Relaxed crystal structures

Mg4SnTe2 (P3m1), relaxed in r2SCAN:
{"group": "P3m1", "cell": {"a": 4.676, "c": 11.414}, "sites": [["Sn", "1a", 0, 0, 0], ["Mg", "1b", "1/3", "2/3", 0.0929], ["Te", "1b", "1/3", "2/3", 0.3417], ["Mg", "1c", "2/3", "1/3", 0.4107], ["Te", "1c", "2/3", "1/3", 0.661], ["Mg", "1a", 0, 0, 0.7483], ["Mg", "1c", "2/3", "1/3", 0.9296]]}

Li2Mg3SnTe2 (P3m1), relaxed in r2SCAN:
{"group": "P3m1", "cell": {"a": 4.69, "c": 11.456}, "sites": [["Sn", "1a", 0, 0, 0], ["Mg", "1b", "1/3", "2/3", 0.0886], ["Li", "1a", 0, 0, 0.2567], ["Te", "1b", "1/3", "2/3", 0.3357], ["Li", "1c", "2/3", "1/3", 0.4196], ["Te", "1c", "2/3", "1/3", 0.6677], ["Mg", "1a", 0, 0, 0.7467], ["Mg", "1c", "2/3", "1/3", 0.9235]]}

Mg7Sn2Te3 (R3m), relaxed in r2SCAN:
{"group": "R3m", "cell": {"a": 4.695, "c": 56.974}, "sites": [["Sn", "3a", 0, 0, 0], ["Sn", "3a", 0, 0, 0.4039], ["Te", "3a", 0, 0, 0.8051], ["Te", "3a", 0, 0, 0.2022], ["Te", "3a", 0, 0, 0.5994], ["Mg", "3a", 0, 0, 0.3538], ["Mg", "3a", 0, 0, 0.0548], ["Mg", "3a", 0, 0, 0.755], ["Mg", "3a", 0, 0, 0.1519], ["Mg", "3a", 0, 0, 0.549], ["Mg", "3a", 0, 0, 0.9497], ["Mg", "3a", 0, 0, 0.653]]}

Mg3SnTe4 (P-3m1), relaxed in r2SCAN:
{"group": "P-3m1", "cell": {"a": 4.278, "c": 14.189}, "sites": [["Sn", "1a", 0, 0, 0], ["Mg", "1b", 0, 0, 0.5], ["Mg", "2c", 0, 0, 0.2601], ["Te", "2d", "1/3", "2/3", 0.1422], ["Te", "2d", "1/3", "2/3", 0.62]]}

Na2Y2SnTe5 (R3m), relaxed in r2SCAN:
{"group": "R3m", "cell": {"a": 4.425, "c": 57.031}, "sites": [["Sn", "3a", 0, 0, 0], ["Y", "3a", 0, 0, 0.4049], ["Y", "3a", 0, 0, 0.2029], ["Na", "3a", 0, 0, 0.8037], ["Na", "3a", 0, 0, 0.6017], ["Te", "3a", 0, 0, 0.7073], ["Te", "3a", 0, 0, 0.1021], ["Te", "3a", 0, 0, 0.5056], ["Te", "3a", 0, 0, 0.9003], ["Te", "3a", 0, 0, 0.3042]]}

Tl2Y2SnTe5 (R3m), relaxed in r2SCAN:
{"group": "R3m", "cell": {"a": 4.459, "c": 60.526}, "sites": [["Sn", "3a", 0, 0, 0], ["Y", "3a", 0, 0, 0.4001], ["Y", "3a", 0, 0, 0.2012], ["Tl", "3a", 0, 0, 0.8006], ["Tl", "3a", 0, 0, 0.6016], ["Te", "3a", 0, 0, 0.7046], ["Te", "3a", 0, 0, 0.0954], ["Te", "3a", 0, 0, 0.5058], ["Te", "3a", 0, 0, 0.8965], ["Te", "3a", 0, 0, 0.3064]]}

Ag2Y2SnTe5 (R3m), no spin, relaxed in r2SCAN:
{"group": "R3m", "cell": {"a": 4.475, "c": 55.815}, "sites": [["Sn", "3a", 0, 0, 0.3333], ["Y", "3a", 0, 0, 0.0704], ["Y", "3a", 0, 0, 0.2019], ["Ag", "3a", 0, 0, 0.482], ["Ag", "3a", 0, 0, 0.6135], ["Te", "3a", 0, 0, 0.7043], ["Te", "3a", 0, 0, 0.4326], ["Te", "3a", 0, 0, 0.836], ["Te", "3a", 0, 0, 0.5643], ["Te", "3a", 0, 0, 0.9692]]}

Mg5SnTe3 (R3m), relaxed in r2SCAN:
{"group": "R3m", "cell": {"a": 4.661, "c": 45.273}, "sites": [["Sn", "3a", 0, 0, 0], ["Te", "3a", 0, 0, 0.4196], ["Te", "3a", 0, 0, 0.167], ["Te", "3a", 0, 0, 0.5809], ["Mg", "3a", 0, 0, 0.3572], ["Mg", "3a", 0, 0, 0.1043], ["Mg", "3a", 0, 0, 0.518], ["Mg", "3a", 0, 0, 0.9366], ["Mg", "3a", 0, 0, 0.649]]}
